Relaxed structures: R-3c Al2O3(01-12) on Cmc21 Si2N2O(110)

1 cell of Al2O3(01-12) on 1 of Si2N2O(110), with [2-1-10] along [001]; the film is strained by +2.1% and +2.0% in the plane and −1.2% along its normal. The learned potential PET-MAD placed the film on the substrate, for up to three pairs of terminations. DFT then relaxed up to 6 Å on each side of the interface, with the rest of the substrate held and the rest of the film rigid, and the same atoms of each slab alone.

The interface (20 Al, 16 N, 38 O and 16 Si atoms), relaxed in r2SCAN+rVV10:
90
Lattice="4.8488 0 0 0 5.2174 0 0 0 48" pbc="T T F"
N 0.728 2.259 6.872
Si 2.231 2.621 7.288
O 2.815 4.103 7.399
N 3.181 1.462 8.03
Si 0.028 1.683 8.272
Si 2.426 0.007 8.551
N 0.745 0.19 8.839
O 0.22 2.77 9.506
Si 4.846 4.314 9.957
N 3.168 4.71 10.015
N 0.747 4.506 11.496
Si 2.42 4.879 11.559
O 2.679 1.174 12.09
N 3.174 3.775 12.65
Si 4.848 4.005 12.966
Si 2.423 2.328 13.204
N 0.749 2.558 13.52
O 0.255 5.16 14.081
Si 4.848 1.455 14.616
N 3.174 1.84 14.681
N 0.749 1.605 16.158
Si 2.423 1.991 16.223
O 2.679 3.503 16.758
N 3.174 0.887 17.319
Si 4.848 1.118 17.635
Si 2.423 4.658 17.872
N 0.749 4.888 18.189
O 0.255 2.272 18.749
Si 4.845 3.783 19.284
N 3.17 4.15 19.332
N 0.739 3.944 20.844
Si 2.428 4.295 20.873
O 2.718 0.581 21.385
N 3.175 3.168 21.926
Si 4.836 3.353 22.279
Si 2.471 1.719 22.524
N 0.775 1.899 22.775
O 0.132 4.425 23.544
Si 4.839 0.84 23.858
N 3.242 1.296 23.958
O 0.803 0.724 25.325
O 1.757 3.281 25.466
Al 2.521 1.586 25.659
Al 0.196 4.044 25.8
O 4.031 2.62 26.383
O 3.515 5.214 26.362
Al 0.095 1.159 27.13
Al 2.538 3.79 27.074
O 1.79 1.867 27.475
O 0.851 4.566 27.487
O 4.194 1.07 28.802
O 3.262 3.678 28.782
Al 2.511 1.829 29.155
Al 0.09 4.443 29.169
O 1.032 2.98 29.842
O 1.571 0.371 29.86
Al 0.087 1.52 30.533
Al 2.515 4.13 30.533
O 3.253 2.285 30.893
O 4.197 4.892 30.894
O 0.829 1.429 32.227
O 1.773 4.038 32.227
Al 2.51 2.194 32.587
Al 0.091 4.803 32.587
O 3.456 0.732 33.274
O 3.996 3.342 33.275
Al 0.09 1.881 33.962
Al 2.511 4.489 33.962
O 0.828 0.036 34.322
O 1.773 2.643 34.322
O 4.197 1.789 35.656
O 3.253 4.397 35.656
Al 2.516 2.554 36.016
Al 0.086 5.162 36.016
O 1.572 1.092 36.703
O 1.031 3.7 36.703
Al 0.09 2.241 37.386
Al 2.512 4.849 37.385
O 4.187 0.394 37.781
O 3.264 3.003 37.782
O 0.843 2.184 39.034
O 1.759 4.793 39.034
Al 0.068 0.299 39.501
Al 2.534 2.906 39.501
O 3.47 1.453 40.265
O 3.981 4.062 40.266
Al 0.237 2.564 40.737
Al 2.365 5.172 40.737
O 0.884 0.874 41.141
O 1.718 3.482 41.141

The strained slab of R-3c Al2O3(01-12) alone (20 Al and 30 O atoms), relaxed in r2SCAN+rVV10:
50
Lattice="4.8488 0 0 0 5.2174 0 0 0 28.8" pbc="T T F"
O 0.885 0.588 6.542
O 1.718 3.197 6.542
Al 2.366 1.505 6.943
Al 0.237 4.114 6.943
O 3.47 0.007 7.421
O 3.982 2.616 7.421
Al 0.07 1.158 8.178
Al 2.534 3.767 8.178
O 1.761 1.881 8.647
O 0.843 4.49 8.647
O 4.189 1.065 9.892
O 3.263 3.674 9.892
Al 2.513 1.826 10.297
Al 0.09 4.434 10.297
O 1.57 0.368 10.988
O 1.033 2.977 10.988
Al 0.088 1.518 11.652
Al 2.516 4.128 11.652
O 3.253 2.283 12.012
O 4.198 4.89 12.012
O 0.83 1.427 13.345
O 1.774 4.036 13.346
Al 2.511 2.192 13.706
Al 0.092 4.801 13.706
O 3.457 0.73 14.393
O 3.997 3.339 14.393
Al 0.091 1.878 15.081
Al 2.512 4.486 15.08
O 0.829 0.034 15.441
O 1.774 2.641 15.441
O 4.198 1.787 16.774
O 3.254 4.395 16.774
Al 2.517 2.552 17.135
Al 0.087 5.16 17.134
O 1.573 1.09 17.822
O 1.032 3.698 17.822
Al 0.091 2.238 18.505
Al 2.513 4.847 18.504
O 4.188 0.392 18.9
O 3.265 3.001 18.901
O 0.844 2.182 20.152
O 1.76 4.79 20.152
Al 0.069 0.296 20.62
Al 2.535 2.904 20.619
O 3.471 1.451 21.384
O 3.982 4.06 21.384
Al 0.238 2.561 21.855
Al 2.366 5.17 21.856
O 0.885 0.872 22.26
O 1.719 3.48 22.259
